Relaxed structures: P63/mmc MoSe2(0001) on Pbam Ca2SnO4(010)

2 cells of MoSe2(0001) on 1 of Ca2SnO4(010), with [11-20] along [001]; the film is strained by +0.3% and −1.3% in the plane and +0.5% along its normal. The learned potential PET-MAD placed the film on the substrate, for up to three pairs of terminations. DFT then relaxed up to 6 Å on each side of the interface, with the rest of the substrate held and the rest of the film rigid, and the same atoms of each slab alone.

The interface (8 Ca, 8 Mo, 16 O, 16 Se and 4 Sn atoms), relaxed in r2SCAN+rVV10:
52
Lattice="3.2679 0 0 0 5.7479 0 0 0 57.6" pbc="T T F"
O 0 1.084 6.917
Sn 1.633 5.712 7.529
O 0 4.421 7.896
Ca 0 2.467 9.099
O 1.632 0.795 9.353
O 1.632 3.655 10.365
Ca 3.267 5.342 10.551
O 0 1.569 11.797
Sn 1.634 2.874 12.239
O 0 4.179 12.714
Ca 0 0.403 13.997
O 1.634 2.088 14.109
O 1.634 4.962 15.208
Ca 0 3.277 15.32
O 0 1.305 16.604
Sn 1.634 0 17.079
O 0 4.443 17.554
Ca 0 2.471 18.838
O 1.634 0.786 18.949
O 1.633 3.658 20.038
Ca 3.268 5.345 20.152
O 3.267 1.577 21.446
Sn 1.633 2.883 21.908
O 3.267 4.186 22.365
Ca 3.266 0.446 23.665
O 1.632 2.151 23.812
Ca 3.266 3.534 24.81
O 1.631 5.046 24.812
Se 1.624 2.826 27.523
Se 3.258 5.737 27.49
Mo 1.624 0.917 29.183
Mo 3.258 3.832 29.159
Se 1.624 2.855 30.82
Se 3.258 5.714 30.846
Se 1.625 0.944 34.068
Se 3.259 3.818 34.068
Mo 1.626 2.853 35.734
Mo 3.26 5.727 35.734
Se 1.624 0.944 37.399
Se 3.258 3.818 37.399
Se 1.635 2.853 40.661
Se 0.001 5.727 40.661
Mo 1.634 0.944 42.325
Mo 0 3.818 42.325
Se 1.636 2.853 43.99
Se 0.002 5.727 43.99
Se 1.633 0.96 47.283
Se 3.267 3.834 47.283
Mo 1.633 2.87 48.939
Mo 3.267 5.744 48.939
Se 1.634 0.961 50.599
Se 0 3.834 50.599

The strained slab of P63/mmc MoSe2(0001) alone (8 Mo and 16 Se atoms), relaxed in r2SCAN+rVV10:
24
Lattice="3.2679 0 0 0 5.7479 0 0 0 38.4" pbc="T T F"
Se 1.623 2.85 7.646
Se 3.257 5.724 7.646
Mo 1.623 0.94 9.306
Mo 3.257 3.813 9.306
Se 1.623 2.85 10.969
Se 3.257 5.724 10.969
Se 1.624 0.95 14.233
Se 3.258 3.824 14.233
Mo 1.624 2.86 15.899
Mo 3.258 5.734 15.899
Se 1.623 0.951 17.565
Se 3.257 3.825 17.565
Se 1.633 2.86 20.826
Se 3.267 5.734 20.826
Mo 1.633 0.95 22.491
Mo 3.267 3.824 22.491
Se 1.635 2.859 24.155
Se 0.001 5.733 24.155
Se 1.632 0.966 27.448
Se 3.266 3.84 27.448
Mo 3.266 0.003 29.104
Mo 1.632 2.877 29.104
Se 1.633 0.967 30.765
Se 3.267 3.841 30.765

The interface (8 Ca, 8 Mo, 16 O, 16 Se and 4 Sn atoms), relaxed in r2SCAN+rVV10:
52
Lattice="3.2679 0 0 0 5.7479 0 0 0 57.6" pbc="T T F"
O 1.631 3.879 6.945
Ca 3.266 5.237 7.181
O 0 1.515 8.25
Sn 1.634 2.851 8.68
O 3.267 4.139 9.26
Ca 0.001 0.41 10.502
O 1.634 2.075 10.562
O 1.633 4.96 11.679
Ca 0 3.277 11.775
O 0 1.305 13.059
Sn 1.634 0 13.534
O 0 4.443 14.009
Ca 0 2.471 15.293
O 1.634 0.786 15.404
O 1.634 3.66 16.504
Ca 0 5.345 16.615
O 0 1.569 17.899
Sn 1.634 2.874 18.374
O 0 4.179 18.849
Ca 0 0.41 20.151
O 1.634 2.091 20.236
Ca 0 3.29 21.409
O 1.634 4.961 21.364
O 0 1.285 22.678
Sn 1.634 5.74 23.243
O 0 4.414 23.676
Ca 0 2.41 24.764
O 1.634 1.009 24.983
Se 0.001 0.273 27.482
Se 1.635 3.193 27.5
Mo 0.001 2.185 29.139
Mo 1.635 5.097 29.167
Se 0.001 0.303 30.829
Se 1.635 3.158 30.801
Se 3.267 2.199 34.053
Se 1.633 5.073 34.053
Mo 3.267 0.29 35.72
Mo 1.633 3.164 35.72
Se 3.266 2.199 37.385
Se 1.632 5.073 37.385
Se 0.008 0.29 40.647
Se 1.642 3.164 40.647
Mo 0.008 2.199 42.311
Mo 1.642 5.073 42.311
Se 0.01 0.29 43.976
Se 1.644 3.164 43.976
Se 0.007 2.183 47.269
Se 1.641 5.058 47.269
Mo 0.007 0.273 48.925
Mo 1.641 3.147 48.925
Se 0.008 2.183 50.585
Se 1.641 5.057 50.585

The interface (8 Ca, 8 Mo, 16 O, 16 Se and 4 Sn atoms), relaxed in r2SCAN+rVV10:
52
Lattice="3.2679 0 0 0 5.7479 0 0 0 57.6" pbc="T T F"
O 1.634 0.706 7.107
Ca 0.001 2.175 7.109
O 1.634 3.589 8.086
Ca 0.001 5.294 8.235
O 3.267 1.556 9.555
Sn 1.634 2.86 9.991
O 0 4.165 10.465
Ca 0 0.403 11.748
O 1.634 2.088 11.86
O 1.634 4.962 12.959
Ca 0 3.277 13.071
O 0 1.305 14.354
Sn 1.634 0 14.829
O 0 4.443 15.305
Ca 0 2.471 16.588
O 1.634 0.786 16.7
O 1.634 3.66 17.799
Ca 0 5.345 17.911
O 0 1.569 19.194
Sn 1.634 2.874 19.67
O 0 4.179 20.112
Ca 3.267 0.402 21.365
O 1.633 2.095 21.546
O 1.633 4.968 22.555
Ca 3.267 3.276 22.806
O 3.266 1.317 24.045
Sn 1.632 0.033 24.391
O 3.266 4.598 24.909
Se 1.62 0.18 27.391
Se 3.253 3.022 27.352
Mo 3.253 1.137 29.037
Mo 1.619 3.987 29.013
Se 1.619 0.154 30.687
Se 3.253 3.042 30.689
Se 3.251 1.133 33.929
Se 1.617 4.006 33.929
Mo 1.617 0.168 35.595
Mo 3.251 3.042 35.595
Se 3.25 1.133 37.26
Se 1.616 4.007 37.26
Se 1.626 0.168 40.522
Se 3.26 3.042 40.522
Mo 3.26 1.132 42.186
Mo 1.626 4.006 42.186
Se 1.628 0.168 43.851
Se 3.262 3.042 43.851
Se 3.259 1.148 47.144
Se 1.625 4.022 47.144
Mo 1.625 0.185 48.8
Mo 3.259 3.059 48.8
Se 3.26 1.149 50.46
Se 1.626 4.023 50.46
